Relaxed structures: Cu(111) on Ta2C(0001) (anti-CdI2 structure)

The metal film is strained to fit the substrate, and the learned potential PET-MAD placed it. DFT then relaxed the substrate's upper half and the film's two nearest planes, with the rest of the film rigid.

The substrate's slab alone (18 C and 36 Ta atoms), relaxed in r2SCAN+rVV10:
54
Lattice="-4.6542 8.0614 0 -9.3085 0 0 0 0 26.8077" pbc="T T F"
Ta -7.756 0.895 5.5
Ta -4.653 0.895 5.5
Ta -1.55 0.895 5.5
Ta -9.307 3.582 5.5
Ta -6.204 3.582 5.5
Ta -3.101 3.582 5.5
Ta -10.859 6.269 5.5
Ta -7.756 6.269 5.5
Ta -4.653 6.269 5.5
C -6.205 0 6.71
C -3.102 0 6.71
C 0.001 0 6.71
C -7.756 2.687 6.71
C -4.654 2.687 6.71
C -1.551 2.687 6.71
C -9.308 5.374 6.71
C -6.205 5.374 6.71
C -3.102 5.374 6.71
Ta -9.308 1.791 7.956
Ta -6.206 1.791 7.956
Ta -3.103 1.791 7.956
Ta -10.86 4.479 7.956
Ta -7.757 4.479 7.956
Ta -4.654 4.479 7.956
Ta -12.411 7.166 7.956
Ta -9.308 7.166 7.956
Ta -6.206 7.166 7.956
Ta -7.756 0.896 10.434
Ta -4.653 0.896 10.434
Ta -1.55 0.896 10.434
Ta -9.307 3.583 10.434
Ta -6.204 3.583 10.434
Ta -3.101 3.583 10.434
Ta -10.858 6.271 10.434
Ta -7.755 6.271 10.434
Ta -4.653 6.271 10.434
C -9.307 0.001 11.676
C -6.204 0.001 11.676
C -3.101 0.001 11.676
C -10.858 2.688 11.676
C -7.756 2.688 11.676
C -4.653 2.688 11.676
C -12.41 5.375 11.676
C -9.307 5.375 11.676
C -6.204 5.375 11.676
Ta -9.307 1.792 12.89
Ta -6.204 1.792 12.89
Ta -3.102 1.792 12.89
Ta -10.859 4.479 12.89
Ta -7.756 4.479 12.89
Ta -4.653 4.479 12.89
Ta -12.41 7.166 12.89
Ta -9.307 7.166 12.89
Ta -6.204 7.166 12.89

The strained film alone (52 Cu atoms), relaxed in r2SCAN+rVV10:
52
Lattice="-4.6542 8.0614 0 -9.3085 0 0 0 0 26.8077" pbc="T T F"
Cu -5.206 0.235 15.2
Cu -2.7 0.855 15.2
Cu -9.503 1.475 15.2
Cu -6.997 2.095 15.2
Cu -4.49 2.715 15.2
Cu -1.984 3.335 15.2
Cu -8.787 3.956 15.2
Cu -6.28 4.576 15.2
Cu -3.774 5.196 15.2
Cu -10.577 5.816 15.2
Cu -8.071 6.436 15.2
Cu -5.564 7.056 15.2
Cu -12.367 7.676 15.2
Cu -9.145 0.029 17.201
Cu -6.639 0.649 17.201
Cu -4.133 1.269 17.201
Cu -1.627 1.889 17.201
Cu -8.429 2.51 17.201
Cu -5.923 3.13 17.201
Cu -3.417 3.75 17.201
Cu -10.219 4.37 17.201
Cu -7.713 4.99 17.201
Cu -5.207 5.61 17.201
Cu -12.009 6.23 17.201
Cu -9.503 6.85 17.201
Cu -6.997 7.47 17.201
Cu -1.269 0.445 19.219
Cu -8.072 1.065 19.219
Cu -5.565 1.686 19.219
Cu -3.059 2.306 19.219
Cu -9.862 2.926 19.219
Cu -7.356 3.546 19.219
Cu -4.849 4.166 19.219
Cu -11.652 4.786 19.219
Cu -9.146 5.406 19.219
Cu -6.639 6.026 19.219
Cu -4.133 6.646 19.219
Cu -10.936 7.266 19.219
Cu -8.43 7.887 19.219
Cu -5.207 0.239 21.275
Cu -2.701 0.859 21.275
Cu -9.504 1.479 21.275
Cu -6.998 2.099 21.275
Cu -4.491 2.719 21.275
Cu -1.985 3.339 21.275
Cu -8.788 3.959 21.275
Cu -6.281 4.579 21.275
Cu -3.775 5.199 21.275
Cu -10.578 5.82 21.275
Cu -8.072 6.44 21.275
Cu -5.565 7.06 21.275
Cu -12.368 7.68 21.275
